Relaxed structures from a DFT study of RuCp2 adsorbed on hydroxylated α-Al2O3(0001), with 15.3 bridging OH per nm²

They can include metastable forms and reference structures, such as a clean host or a free molecule. Learned potentials proposed many of the starting structures, and made any amorphous part.

A slab (Al49C10H31O84Ru), relaxed in r2SCAN+rVV10 with the first 35 atoms held:
175
Lattice="12.5758 0 0 -6.2879 10.891 0 0 0 28" pbc="T T F"
Al 0.001 0 5
Al 8.085 1.556 5
Al 3.594 3.112 5
Al -0.897 4.668 5
Al 7.187 6.224 5
Al 2.696 7.78 5
Al -1.796 9.335 5
O 11.002 0.59 5.137
O 1.299 1.069 5.137
O 3.871 1.453 5.137
O 6.511 2.146 5.137
O 9.383 2.625 5.137
O -0.621 3.009 5.137
O 2.019 3.702 5.137
O 4.892 4.181 5.137
O 7.464 4.565 5.137
O -2.472 5.258 5.137
O 0.401 5.737 5.137
O 2.972 6.121 5.137
O 5.612 6.814 5.137
O -4.091 7.293 5.137
O -1.519 7.677 5.137
O 1.121 8.369 5.137
O 3.994 8.848 5.137
O 6.565 9.233 5.137
O -3.37 9.925 5.137
O -0.498 10.404 5.137
O 2.074 10.789 5.137
Al 5.391 1.038 6.002
Al 0.899 2.594 6.002
Al 8.984 4.149 6.002
Al 4.492 5.705 6.002
Al 0.001 7.261 6.002
Al -4.49 8.817 6.002
Al 3.594 10.373 6.002
Al 2.696 0.519 6.281
Al 10.78 2.075 6.281
Al 6.289 3.631 6.282
Al 1.797 5.187 6.282
Al -2.694 6.742 6.281
Al 5.39 8.298 6.281
Al 0.899 9.854 6.281
O 4.275 0.066 7.282
O 6.789 0.559 7.278
O 9.597 0.933 7.279
O -0.217 1.621 7.28
O 2.297 2.116 7.279
O 5.106 2.489 7.28
O 7.868 3.177 7.281
O 10.382 3.671 7.278
O 0.616 4.045 7.279
O 3.377 4.732 7.283
O 5.89 5.227 7.279
O 8.699 5.601 7.279
O -1.114 6.289 7.281
O 1.399 6.782 7.279
O 4.208 7.156 7.28
O 6.97 7.845 7.28
O -3.092 8.339 7.278
O -0.283 8.712 7.279
O 2.479 9.4 7.282
O 4.992 9.894 7.277
O -4.775 10.268 7.278
Al -1.795 9.334 8.15
Al -6.287 10.89 8.148
Al 8.085 1.555 8.15
Al 3.594 3.11 8.155
Al -0.897 4.666 8.151
Al 7.187 6.222 8.15
Al 2.696 7.777 8.152
Al 5.386 1.038 8.613
Al 0.896 2.594 8.611
Al 8.98 4.151 8.611
Al 4.489 5.705 8.613
Al -0.001 7.261 8.613
Al -4.493 8.818 8.611
Al 3.589 10.373 8.611
O 8.361 0.121 9.466
O 11.181 0.475 9.467
O 1.114 0.963 9.462
O 3.868 1.676 9.467
O 6.694 2.034 9.468
O 9.196 2.521 9.465
O -0.623 3.235 9.461
O 2.201 3.588 9.474
O 4.705 4.076 9.469
O 7.461 4.788 9.464
O -2.289 5.146 9.467
O 0.215 5.633 9.468
O 2.972 6.344 9.467
O 5.795 6.701 9.469
O 8.298 7.186 9.464
O -1.522 7.9 9.461
O 1.306 8.257 9.469
O 3.807 8.745 9.468
O 6.562 9.455 9.461
O -3.189 9.814 9.472
O -0.683 10.298 9.465
Al 2.692 0.517 10.397
Al 10.778 2.075 10.383
Al 6.29 3.63 10.388
Al 1.799 5.185 10.391
Al -2.693 6.741 10.389
Al 5.389 8.298 10.386
Al 0.901 9.852 10.389
Al 12.556 0.018 10.714
Al 8.061 1.575 10.72
Al 3.573 3.131 10.729
Al -0.921 4.689 10.722
Al 7.166 6.242 10.721
Al 2.674 7.8 10.724
Al -1.815 9.352 10.717
O 6.936 0.443 11.61
H 4.836 0.6 11.64
O 9.6 1.107 11.582
O -0.42 1.552 11.594
O 2.453 1.999 11.62
H 0.326 2.175 11.602
O 5.117 2.656 11.569
O 7.663 3.098 11.628
O -2.045 3.556 11.612
H 8.416 3.713 11.648
O 0.618 4.212 11.576
O 3.172 4.654 11.632
O 6.042 5.114 11.613
O 8.706 5.768 11.569
O -1.323 6.209 11.627
O 1.551 6.666 11.614
O 4.217 7.329 11.575
O 6.774 7.774 11.617
O -2.947 8.227 11.599
H 7.526 8.392 11.601
O -0.276 8.875 11.566
O 2.272 9.321 11.631
O 5.153 9.78 11.624
O -4.776 10.451 11.582
O -2.207 10.878 11.622
H 3.925 5.268 11.656
H -0.575 6.83 11.654
H 3.023 9.938 11.662
H 7.328 0.159 12.439
H 2.838 1.69 12.445
H -1.648 3.279 12.442
H 6.437 4.827 12.439
H 1.948 6.383 12.441
H 5.585 9.489 12.433
H 9.726 1.435 12.473
H 5.285 2.906 12.477
H 0.764 4.501 12.477
H 8.887 6.006 12.478
H 4.371 7.615 12.475
H -2.598 7.957 12.452
H -0.106 9.111 12.477
H -4.696 10.715 12.505
H -2.899 10.088 13.593
H 11.526 0.432 13.726
H 0.991 2.157 13.72
H 7.605 8.352 13.736
C -3.372 9.732 14.5
C 12.045 0.779 14.606
C 0.562 1.702 14.6
C -4.468 8.812 14.575
Ru -5.063 10.707 15.504
C -3.003 10.081 15.835
C 11.765 0.439 15.964
C 0.955 1.93 15.954
C -4.769 8.597 15.954
H -2.208 10.755 16.117
H 1.749 2.582 16.283
H 7.033 7.952 16.341
H 4.705 10.657 16.304
C -3.863 9.38 16.734
C 0.105 1.152 16.798
H -3.835 9.432 17.812
H 0.147 1.109 17.875

A slab (Al49C10H31O84Ru), relaxed in r2SCAN+rVV10 with the first 35 atoms held:
175
Lattice="12.5758 0 0 -6.2879 10.891 0 0 0 28" pbc="T T F"
Al 0.001 0 5
Al 8.085 1.556 5
Al 3.594 3.112 5
Al -0.897 4.668 5
Al 7.187 6.224 5
Al 2.696 7.78 5
Al -1.796 9.335 5
O 11.002 0.59 5.137
O 1.299 1.069 5.137
O 3.871 1.453 5.137
O 6.511 2.146 5.137
O 9.383 2.625 5.137
O -0.621 3.009 5.137
O 2.019 3.702 5.137
O 4.892 4.181 5.137
O 7.464 4.565 5.137
O -2.472 5.258 5.137
O 0.401 5.737 5.137
O 2.972 6.121 5.137
O 5.612 6.814 5.137
O -4.091 7.293 5.137
O -1.519 7.677 5.137
O 1.121 8.369 5.137
O 3.994 8.848 5.137
O 6.565 9.233 5.137
O -3.37 9.925 5.137
O -0.498 10.404 5.137
O 2.074 10.789 5.137
Al 5.391 1.038 6.002
Al 0.899 2.594 6.002
Al 8.984 4.149 6.002
Al 4.492 5.705 6.002
Al 0.001 7.261 6.002
Al -4.49 8.817 6.002
Al 3.594 10.373 6.002
Al 2.696 0.519 6.281
Al 10.78 2.075 6.281
Al 6.289 3.631 6.281
Al 1.797 5.187 6.281
Al -2.694 6.742 6.281
Al 5.391 8.298 6.281
Al 0.899 9.854 6.28
O 4.275 0.066 7.28
O 6.789 0.56 7.277
O 9.599 0.933 7.278
O -0.217 1.621 7.282
O 2.297 2.115 7.278
O 5.106 2.489 7.279
O 7.869 3.177 7.281
O 10.382 3.671 7.279
O 0.614 4.045 7.279
O 3.377 4.732 7.28
O 5.891 5.226 7.279
O 8.7 5.6 7.28
O -1.115 6.289 7.282
O 1.399 6.782 7.277
O 4.208 7.155 7.278
O 6.97 7.845 7.282
O -3.092 8.338 7.279
O -0.284 8.712 7.279
O 2.478 9.4 7.28
O 4.993 9.895 7.278
O -4.775 10.268 7.279
Al 8.087 1.555 8.149
Al 2.696 7.778 8.148
Al 3.594 3.11 8.151
Al -0.897 4.666 8.153
Al 7.188 6.222 8.153
Al -1.795 9.334 8.15
Al -6.286 10.889 8.152
Al 5.388 1.038 8.611
Al 0.895 2.595 8.612
Al 8.981 4.15 8.613
Al 4.49 5.705 8.612
Al -0.003 7.261 8.612
Al -4.494 8.817 8.612
Al 3.591 10.373 8.611
O 8.36 0.123 9.458
O 11.184 0.477 9.473
O 1.111 0.965 9.466
O 3.868 1.676 9.463
O 6.693 2.035 9.468
O 9.198 2.52 9.467
O -0.623 3.233 9.466
O 2.202 3.59 9.468
O 4.705 4.075 9.466
O 7.462 4.788 9.466
O -2.288 5.146 9.471
O 0.214 5.632 9.468
O 2.97 6.343 9.462
O 5.796 6.701 9.469
O 8.299 7.188 9.468
O -1.519 7.9 9.468
O 1.3 8.254 9.468
O 3.811 8.74 9.459
O 6.564 9.457 9.466
O -3.187 9.812 9.468
O -0.684 10.299 9.464
Al 2.694 0.517 10.384
Al 10.781 2.074 10.392
Al 6.288 3.628 10.391
Al 1.797 5.186 10.386
Al -2.693 6.742 10.391
Al 5.391 8.296 10.389
Al 0.899 9.853 10.39
Al 12.554 0.02 10.725
Al 8.065 1.57 10.717
Al 3.57 3.132 10.721
Al -0.92 4.689 10.725
Al 7.164 6.243 10.724
Al 2.676 7.796 10.714
Al -1.815 9.354 10.72
O 6.943 0.443 11.604
H 4.823 0.618 11.597
O 9.603 1.101 11.574
O -0.42 1.542 11.63
O 2.445 2 11.609
O 5.11 2.656 11.571
O 7.667 3.096 11.626
O -2.043 3.555 11.614
H 8.418 3.714 11.647
O 0.622 4.214 11.57
O 3.171 4.654 11.627
O 6.036 5.111 11.607
H 3.928 5.265 11.648
O 8.705 5.767 11.571
O -1.321 6.21 11.632
O 1.557 6.669 11.621
O 4.214 7.328 11.571
O 6.765 7.765 11.629
O -2.941 8.226 11.614
O -0.281 8.895 11.593
O 2.281 9.328 11.588
O 5.145 9.778 11.618
H 3.025 9.952 11.599
O -4.766 10.435 11.57
O -2.212 10.885 11.617
H 0.334 2.156 11.651
H -0.57 6.826 11.665
H 7.52 8.378 11.651
H 2.835 1.726 12.443
H -1.645 3.266 12.439
H 1.982 6.359 12.425
H -2.538 7.941 12.438
H 5.552 9.479 12.435
H 7.293 0.179 12.464
H 9.729 1.38 12.481
H 5.25 2.899 12.487
H 0.788 4.476 12.475
H 6.402 4.839 12.451
H 8.87 6.028 12.476
H 4.363 7.594 12.478
H -0.152 9.236 12.482
H -4.607 10.704 12.475
H 7.108 2.143 13.641
H 5.115 0.312 13.703
H 1.478 8.416 13.71
H 3.431 10.241 13.701
C 6.685 1.69 14.529
C 5.634 0.717 14.56
C 1.881 8.894 14.589
C 2.928 9.869 14.581
Ru 1.139 10.753 15.492
C 5.363 0.405 15.928
C 7.058 1.974 15.879
C 1.514 8.655 15.948
C 3.207 10.229 15.934
H 7.822 2.67 16.192
H 10.239 0.048 16.262
H 0.755 7.969 16.29
H -1.668 10.599 16.283
C 6.242 1.182 16.743
C 2.334 9.479 16.78
H 6.282 1.172 17.822
H 2.299 9.526 17.858

A slab (Al49C10H31O84Ru), relaxed in r2SCAN+rVV10 with the first 35 atoms held:
175
Lattice="12.5758 0 0 -6.2879 10.891 0 0 0 28" pbc="T T F"
Al 0.001 0 5
Al 8.085 1.556 5
Al 3.594 3.112 5
Al -0.897 4.668 5
Al 7.187 6.224 5
Al 2.696 7.78 5
Al -1.796 9.335 5
O 11.002 0.59 5.137
O 1.299 1.069 5.137
O 3.871 1.453 5.137
O 6.511 2.146 5.137
O 9.383 2.625 5.137
O -0.621 3.009 5.137
O 2.019 3.702 5.137
O 4.892 4.181 5.137
O 7.464 4.565 5.137
O -2.472 5.258 5.137
O 0.401 5.737 5.137
O 2.972 6.121 5.137
O 5.612 6.814 5.137
O -4.091 7.293 5.137
O -1.519 7.677 5.137
O 1.121 8.369 5.137
O 3.994 8.848 5.137
O 6.565 9.233 5.137
O -3.37 9.925 5.137
O -0.498 10.404 5.137
O 2.074 10.789 5.137
Al 5.391 1.038 6.002
Al 0.899 2.594 6.002
Al 8.984 4.149 6.002
Al 4.492 5.705 6.002
Al 0.001 7.261 6.002
Al -4.49 8.817 6.002
Al 3.594 10.373 6.002
Al 2.695 0.519 6.28
Al 10.78 2.075 6.281
Al 6.289 3.631 6.281
Al 1.797 5.187 6.281
Al -2.694 6.742 6.28
Al 5.39 8.298 6.281
Al 0.899 9.854 6.281
O 4.274 0.065 7.28
O 6.789 0.56 7.279
O 9.597 0.932 7.28
O -0.217 1.622 7.28
O 2.297 2.115 7.277
O 5.107 2.489 7.279
O 7.868 3.176 7.283
O 10.381 3.67 7.278
O 0.614 4.045 7.278
O 3.377 4.733 7.28
O 5.891 5.227 7.279
O 8.699 5.6 7.279
O -1.115 6.289 7.28
O 1.399 6.783 7.279
O 4.208 7.156 7.279
O 6.97 7.845 7.281
O -3.093 8.338 7.277
O -0.283 8.711 7.278
O 2.478 9.4 7.281
O 4.992 9.894 7.279
O -4.776 10.268 7.278
Al -0.898 4.667 8.15
Al -1.796 9.334 8.148
Al 0 -0.001 8.15
Al 8.085 1.553 8.155
Al 3.595 3.11 8.151
Al 7.187 6.221 8.152
Al 2.696 7.778 8.15
Al 5.388 1.038 8.611
Al 0.896 2.595 8.611
Al 8.98 4.149 8.612
Al 4.49 5.705 8.612
Al -0.002 7.262 8.611
Al -4.496 8.817 8.61
Al 3.589 10.373 8.613
O 8.359 0.12 9.468
O 11.185 0.478 9.468
O 1.111 0.965 9.464
O 3.868 1.679 9.46
O 6.692 2.032 9.474
O 9.196 2.519 9.468
O -0.624 3.232 9.463
O 2.202 3.59 9.467
O 4.707 4.077 9.467
O 7.463 4.788 9.466
O -2.29 5.145 9.468
O 0.214 5.63 9.464
O 2.97 6.344 9.461
O 5.797 6.701 9.469
O 8.298 7.189 9.467
O -1.523 7.899 9.461
O 1.302 8.258 9.472
O 3.808 8.742 9.466
O 6.564 9.456 9.466
O -3.192 9.81 9.466
O -0.683 10.297 9.462
Al 2.693 0.518 10.382
Al 10.78 2.074 10.388
Al 6.29 3.629 10.391
Al 1.798 5.185 10.388
Al -2.696 6.742 10.385
Al 5.392 8.296 10.389
Al 0.895 9.852 10.398
Al 12.552 0.019 10.72
Al 8.064 1.574 10.729
Al 3.57 3.133 10.721
Al -0.919 4.686 10.72
Al 7.165 6.243 10.724
Al 2.676 7.796 10.718
Al -1.818 9.353 10.714
O 6.944 0.442 11.621
H 4.817 0.619 11.6
O 9.607 1.1 11.57
O -0.422 1.542 11.627
O 2.446 2 11.611
H 0.331 2.157 11.647
O 5.109 2.656 11.575
O 7.663 3.097 11.631
O -2.043 3.558 11.612
O 0.621 4.212 11.568
O 3.168 4.653 11.626
O 6.042 5.11 11.613
O 8.708 5.773 11.574
O -1.311 6.218 11.614
O 1.543 6.67 11.599
H -0.559 6.836 11.594
O 4.215 7.319 11.565
O 6.763 7.764 11.631
O -2.932 8.223 11.623
O -0.285 8.894 11.581
O 2.282 9.32 11.625
O 5.139 9.778 11.609
H 3.037 9.934 11.643
O -4.773 10.442 11.582
O -2.217 10.888 11.594
H 8.416 3.712 11.655
H 3.916 5.273 11.653
H 7.514 8.382 11.662
H 7.331 0.133 12.445
H 2.843 1.723 12.441
H -1.647 3.271 12.438
H 6.439 4.827 12.44
H -2.499 7.933 12.432
H 5.532 9.494 12.438
H 9.775 1.352 12.477
H 5.256 2.941 12.477
H 0.801 4.45 12.477
H 8.86 6.063 12.474
H 1.892 6.399 12.452
H 4.385 7.556 12.477
H -0.204 9.151 12.506
H -4.648 10.774 12.472
H 1.568 8.504 13.628
H 5.446 0.554 13.725
H -0.508 6.769 13.705
H -2.892 9.731 13.718
C 1.078 8.135 14.52
C 5.01 0.1 14.602
C -0.021 7.217 14.56
C -2.375 10.074 14.601
Ru -0.628 9.1 15.505
C -0.35 6.982 15.93
C 1.422 8.463 15.868
C 5.398 0.324 15.958
C -2.664 9.733 15.958
H 2.213 9.13 16.175
H 6.195 0.971 16.292
H -1.133 6.334 16.291
H -3.442 9.064 16.293
C 0.542 7.75 16.739
C -1.748 10.439 16.797
H 0.55 7.786 17.817
H -1.709 10.396 17.874

A slab (Al49C10H31O84Ru), relaxed in r2SCAN+rVV10 with the first 35 atoms held:
175
Lattice="12.5758 0 0 -6.2879 10.891 0 0 0 28" pbc="T T F"
Al 0.001 0 5
Al 8.085 1.556 5
Al 3.594 3.112 5
Al -0.897 4.668 5
Al 7.187 6.224 5
Al 2.696 7.78 5
Al -1.796 9.335 5
O 11.002 0.59 5.137
O 1.299 1.069 5.137
O 3.871 1.453 5.137
O 6.511 2.146 5.137
O 9.383 2.625 5.137
O -0.621 3.009 5.137
O 2.019 3.702 5.137
O 4.892 4.181 5.137
O 7.464 4.565 5.137
O -2.472 5.258 5.137
O 0.401 5.737 5.137
O 2.972 6.121 5.137
O 5.612 6.814 5.137
O -4.091 7.293 5.137
O -1.519 7.677 5.137
O 1.121 8.369 5.137
O 3.994 8.848 5.137
O 6.565 9.233 5.137
O -3.37 9.925 5.137
O -0.498 10.404 5.137
O 2.074 10.789 5.137
Al 5.391 1.038 6.002
Al 0.899 2.594 6.002
Al 8.984 4.149 6.002
Al 4.492 5.705 6.002
Al 0.001 7.261 6.002
Al -4.49 8.817 6.002
Al 3.594 10.373 6.002
Al 2.697 0.519 6.282
Al 10.78 2.074 6.28
Al 6.289 3.631 6.282
Al 1.797 5.186 6.28
Al -2.694 6.743 6.281
Al 5.391 8.299 6.28
Al 0.897 9.856 6.281
O 4.275 0.068 7.281
O 6.789 0.561 7.278
O 9.599 0.934 7.279
O -0.214 1.62 7.281
O 2.298 2.116 7.279
O 5.106 2.492 7.279
O 7.869 3.178 7.282
O 10.382 3.67 7.276
O 0.614 4.045 7.279
O 3.375 4.735 7.284
O 5.89 5.227 7.279
O 8.699 5.6 7.278
O -1.115 6.288 7.279
O 1.398 6.783 7.28
O 4.205 7.156 7.28
O 6.971 7.844 7.279
O -3.089 8.338 7.279
O -0.284 8.711 7.28
O 2.478 9.402 7.279
O 4.993 9.894 7.276
O -4.772 10.267 7.278
Al -0.9 4.666 8.144
Al 7.188 6.223 8.149
Al 2.694 7.782 8.146
Al -6.283 10.886 8.15
Al 8.085 1.555 8.156
Al 3.596 3.11 8.154
Al -1.794 9.338 8.159
Al 5.388 1.042 8.616
Al 0.898 2.587 8.61
Al 8.976 4.146 8.611
Al 4.486 5.707 8.612
Al -0.002 7.266 8.608
Al -4.485 8.817 8.611
Al 3.591 10.378 8.608
O 8.364 0.131 9.458
O 11.191 0.473 9.465
O 1.119 0.959 9.467
O 3.869 1.683 9.466
O 6.695 2.044 9.468
O 9.2 2.521 9.47
O -0.625 3.223 9.46
O 2.199 3.592 9.468
O 4.699 4.083 9.471
O 7.462 4.79 9.467
O -2.296 5.136 9.47
O 0.209 5.63 9.465
O 2.962 6.351 9.473
O 5.794 6.702 9.465
O 8.302 7.186 9.465
O -1.515 7.888 9.468
O 1.302 8.264 9.474
O 3.813 8.744 9.456
O 6.568 9.453 9.459
O -3.178 9.804 9.472
O -0.684 10.3 9.463
Al 2.711 0.51 10.39
Al 10.78 2.056 10.388
Al 6.284 3.634 10.394
Al 1.788 5.188 10.374
Al -2.691 6.737 10.394
Al 5.393 8.297 10.38
Al 0.903 9.888 10.396
Al 12.565 0.015 10.72
Al 8.068 1.591 10.736
Al 3.562 3.142 10.73
Al -0.934 4.646 10.707
Al 7.168 6.241 10.715
Al 2.686 7.822 10.707
Al -1.785 9.334 10.739
O 6.922 0.48 11.58
H 4.845 0.581 11.648
O 9.609 1.091 11.564
O -0.415 1.534 11.625
O 2.443 2 11.611
H 0.347 2.137 11.646
O 5.103 2.678 11.575
O 7.661 3.112 11.633
O 10.531 3.531 11.62
O 0.62 4.227 11.559
O 3.146 4.681 11.623
O 6.037 5.125 11.611
H 3.905 5.29 11.649
O 8.7 5.787 11.6
O -1.323 6.165 11.614
H -0.496 6.657 11.595
O 1.498 6.729 11.623
O 4.207 7.325 11.572
O 6.773 7.775 11.609
O -2.909 8.208 11.616
H 7.514 8.406 11.582
O -0.244 9.007 11.635
O 2.292 9.339 11.607
O 5.147 9.776 11.604
H 3.037 9.963 11.642
O -4.759 10.426 11.567
O -2.209 10.873 11.614
H 8.406 3.735 11.669
H 0.188 8.193 11.905
H 7.152 0.118 12.438
H 2.82 1.717 12.448
H -1.637 3.234 12.437
H 6.431 4.842 12.44
H 1.888 6.424 12.448
H 5.53 9.508 12.443
H 9.775 1.321 12.478
H 5.28 2.913 12.484
H 0.787 4.419 12.481
H 8.799 6.16 12.48
H 4.36 7.614 12.471
H -2.573 7.959 12.486
H -4.604 10.645 12.486
H 7.722 8.201 13.645
H -2.323 5.28 13.686
H -2.713 9.868 13.695
H -0.308 7.03 13.923
C -4.353 8.572 14.527
C -1.977 5.708 14.615
C -3.224 9.454 14.555
C -0.887 6.625 14.739
Ru -2.686 7.572 15.541
C -2.469 5.433 15.927
C -4.72 8.281 15.877
C -2.9 9.703 15.924
C -0.701 6.909 16.126
H 9.29 4.772 16.173
H 7.04 7.648 16.189
H -2.095 10.328 16.279
H 0.044 7.569 16.543
C -3.823 8.981 16.741
C -1.68 6.172 16.861
H -3.839 8.966 17.819
H -1.801 6.174 17.933
